Relaxed structures from a DFT study of atomic Br adsorbed on amorphous Al2O3 with 7.2 OH per nm²

They can include metastable forms and reference structures, such as a clean host or a free molecule. Learned potentials proposed many of the starting structures, and made any amorphous part.

A slab (Al36BrH14O61, net moment 1 μB), relaxed in r2SCAN+rVV10 with the first 52 atoms held:
112
Lattice="10.3634 0 0 -0.0736 10.699 0 0 0 29" pbc="T T F"
H 0.559 4.656 5
H 9.607 0.713 5.199
H 5.632 10.403 5.731
O 0.467 5.129 5.829
O 9.748 10.666 5.761
H 9.216 6.821 6.071
O 5.081 10.394 6.52
H 5.85 3.325 6.611
H 1.074 0.032 6.696
O 8.667 6.339 6.703
O 9.895 2.857 6.856
O 7.309 9.059 6.923
O 7.394 1.112 7.008
O 5.21 2.731 7.013
O 2.407 3.369 7.13
Al 9.449 4.684 7.081
Al 1.776 5.05 7.104
O 2.843 6.349 7.106
Al 8.641 10.293 7.097
O 1.708 0.529 7.281
Al 1.059 2.227 7.485
Al 5.694 1.061 7.626
O 7.882 4.029 7.639
O 9.609 8.793 7.656
Al 8.473 2.212 7.85
Al 5.698 9.097 7.78
Al 8.071 7.673 7.858
O 3.776 9.044 8.201
Al 3.864 3.176 8.336
O 0.419 4.942 8.326
O 9.387 0.712 8.424
Al 3.141 7.388 8.432
O 4.031 1.361 8.509
O 6.329 7.542 8.528
Al 2.936 10.63 8.5
O 5.972 10.427 8.972
Al 6.879 4.149 9.114
O 0.801 2.328 9.245
O 5.134 4.168 9.174
Al 10.305 8.272 9.16
O 1.593 7.613 9.329
O 9.011 7.104 9.36
O 7.605 2.534 9.503
O 2.728 4.054 9.619
Al 0.226 0.58 9.739
O 4.096 6.629 9.674
Al 0.954 4.024 9.782
O 1.936 10.629 9.955
O 7.274 5.504 10.122
Al 5.875 6.843 10.183
O 9.971 9.604 10.252
Al 4.009 4.947 10.604
Al 5.887 10.117 10.637
Al 8.896 5.939 10.707
O 10.061 4.547 10.963
Al 8.01 1.819 11.094
Al 1.979 7.262 11.08
O 9.743 1.336 11.206
O 6.372 8.448 11.193
O 4.385 10.531 11.484
O 6.879 0.551 11.58
O 2.476 5.649 11.574
O 5.23 5.975 11.625
O 0.252 7.405 11.646
Al 2.551 10.399 11.69
O 4.497 3.574 11.778
Al 10.095 9.111 11.891
O 2.722 8.532 12.056
O 7.61 3.121 12.183
O 2.294 1.433 12.312
O 8.61 5.92 12.519
O 0.87 10.221 12.531
Al 0.391 1.2 12.713
Al 3.478 2.586 12.836
Al 5.995 3.339 12.787
Al 9.684 4.373 12.819
Al 7.06 8.509 12.876
Al 5.349 0.24 13.021
O 8.812 8.608 12.953
Al 2.268 5.361 13.317
Al 5.117 6.154 13.33
O 0.297 2.912 13.366
O 5.057 1.909 13.495
O 0.552 5.532 13.549
Al 9.941 7.046 13.476
H 1.254 3.249 13.672
O 2.607 3.739 13.806
O 6.482 7.149 13.806
O 6.605 9.992 13.791
O 9.342 0.929 13.873
O 6.031 4.721 13.922
O 3.474 6.596 13.886
Al 2.816 8.359 13.924
O 3.853 9.999 13.872
Al 7.63 5.625 14.098
O 0.949 8.075 14.183
O 8.654 4.133 14.346
Al 8.024 10.658 14.661
Al 9.164 2.5 14.83
H 0.669 8.775 14.796
H 3.748 10.26 14.801
O 8.834 6.734 14.947
O 7.621 1.567 15.394
H 8.557 7.577 15.362
O 3.023 8.643 15.706
O 8.498 9.417 15.774
Br 1.488 0.116 16.094
H 7.073 1.759 16.155
O 10.138 2.414 16.267
H 2.536 8.093 16.324
H 0.54 2.976 16.394
H 9.181 9.646 16.412

A slab (Al36BrH14O61, net moment 1 μB), relaxed in r2SCAN+rVV10 with the first 52 atoms held:
112
Lattice="10.3634 0 0 -0.0736 10.699 0 0 0 29" pbc="T T F"
H 0.559 4.656 5
H 9.607 0.713 5.199
H 5.632 10.403 5.731
O 0.467 5.129 5.829
O 9.748 10.666 5.761
H 9.216 6.821 6.071
O 5.081 10.394 6.52
H 5.85 3.325 6.611
H 1.074 0.032 6.696
O 8.667 6.339 6.703
O 9.895 2.857 6.856
O 7.309 9.059 6.923
O 7.394 1.112 7.008
O 5.21 2.731 7.013
O 2.407 3.369 7.13
Al 9.449 4.684 7.081
Al 1.776 5.05 7.104
O 2.843 6.349 7.106
Al 8.641 10.293 7.097
O 1.708 0.529 7.281
Al 1.059 2.227 7.485
Al 5.694 1.061 7.626
O 7.882 4.029 7.639
O 9.609 8.793 7.656
Al 8.473 2.212 7.85
Al 5.698 9.097 7.78
Al 8.071 7.673 7.858
O 3.776 9.044 8.201
Al 3.864 3.176 8.336
O 0.419 4.942 8.326
O 9.387 0.712 8.424
Al 3.141 7.388 8.432
O 4.031 1.361 8.509
O 6.329 7.542 8.528
Al 2.936 10.63 8.5
O 5.972 10.427 8.972
Al 6.879 4.149 9.114
O 0.801 2.328 9.245
O 5.134 4.168 9.174
Al 10.305 8.272 9.16
O 1.593 7.613 9.329
O 9.011 7.104 9.36
O 7.605 2.534 9.503
O 2.728 4.054 9.619
Al 0.226 0.58 9.739
O 4.096 6.629 9.674
Al 0.954 4.024 9.782
O 1.936 10.629 9.955
O 7.274 5.504 10.122
Al 5.875 6.843 10.183
O 9.971 9.604 10.252
Al 4.009 4.947 10.604
Al 5.888 10.123 10.645
Al 8.887 5.944 10.717
O 10.053 4.556 10.953
Al 8.026 1.809 11.08
Al 1.982 7.27 11.086
O 9.75 1.327 11.209
O 6.364 8.443 11.197
O 4.388 10.529 11.507
O 6.9 0.55 11.567
O 2.484 5.655 11.57
O 5.233 5.965 11.625
O 4.513 3.546 11.741
O 0.262 7.426 11.661
Al 2.547 10.398 11.688
Al 10.091 9.13 11.898
O 2.729 8.536 12.064
O 7.639 3.118 12.169
O 2.306 1.428 12.323
O 8.604 5.937 12.533
O 0.876 10.229 12.534
Al 0.395 1.208 12.716
Al 6.009 3.286 12.729
Al 3.487 2.59 12.827
Al 9.661 4.373 12.812
Al 7.066 8.504 12.876
O 8.811 8.63 12.958
Al 5.323 0.218 13.061
O 0.302 2.923 13.327
Al 2.267 5.359 13.315
Al 5.118 6.181 13.325
O 5.067 1.905 13.488
O 0.549 5.516 13.532
Al 9.956 7.043 13.456
H 1.23 3.254 13.654
O 2.644 3.75 13.795
O 6.024 4.706 13.84
O 6.491 7.146 13.817
O 6.61 9.989 13.786
O 9.391 0.93 13.924
O 3.487 6.582 13.878
Al 2.83 8.342 13.939
O 3.866 9.991 13.919
Al 7.65 5.646 14.212
O 0.98 8.053 14.17
O 8.656 4.136 14.337
Al 8.033 10.663 14.656
Al 9.156 2.515 14.871
H 3.869 10.043 14.894
O 8.897 6.778 14.954
H 0.851 8.307 15.093
O 7.591 1.573 15.349
H 8.613 7.619 15.371
O 2.986 8.607 15.7
O 8.478 9.431 15.794
H 6.973 1.819 16.039
O 10.134 2.455 16.276
H 3.172 7.869 16.279
Br 6.213 4.95 16.369
H 0.25 3.218 16.59
H 8.967 9.685 16.578
